Relaxed crystal structures

ThNi (Pnma), relaxed in PBE:
{"group": "Pnma", "cell": {"a": 14.113, "b": 4.293, "c": 5.713}, "sites": [["Th", "4c", 0.0345, 0.25, 0.2503], ["Th", "4c", 0.2841, 0.25, 0.0459], ["Ni", "4c", 0.1047, 0.25, 0.7653], ["Ni", "4c", 0.3561, 0.25, 0.5379]]}

ZrSi (Pnma), relaxed in PBE:
{"group": "Pnma", "cell": {"a": 14.073, "b": 3.787, "c": 5.324}, "sites": [["Zr", "4c", 0.0372, 0.25, 0.2527], ["Zr", "4c", 0.2868, 0.25, -0.0018], ["Si", "4c", 0.1039, 0.25, 0.7373], ["Si", "4c", 0.3546, 0.25, 0.5119]]}

SrTe (Fm-3m), relaxed in PBE:
{"group": "Fm-3m", "cell": {"a": 6.719}, "sites": [["Sr", "4a", 0, 0, 0], ["Te", "4b", 0.5, 0.5, 0.5]]}

BaMgTe2 (Pnma), relaxed in PBE:
{"group": "Pnma", "cell": {"a": 8.288, "b": 4.624, "c": 15.595}, "sites": [["Ba", "4c", 0.6603, 0.25, 0.8631], ["Mg", "4c", 0.7883, 0.25, 0.129], ["Te", "4c", 0.064, 0.25, 0.2325], ["Te", "4c", 0.2691, 0.25, 0.9669]]}

EuTe (Fm-3m), relaxed in PBE:
{"group": "Fm-3m", "cell": {"a": 6.539}, "sites": [["Eu", "4a", 0, 0, 0], ["Te", "4b", 0.5, 0.5, 0.5]]}

LiLaTe2 (Pnma), relaxed in PBE:
{"group": "Pnma", "cell": {"a": 7.903, "b": 4.377, "c": 14.431}, "sites": [["La", "4c", 0.6284, 0.25, 0.858], ["Li", "4c", 0.8355, 0.25, 0.1106], ["Te", "4c", 0.0996, 0.25, 0.2382], ["Te", "4c", 0.2804, 0.25, 0.9843]]}
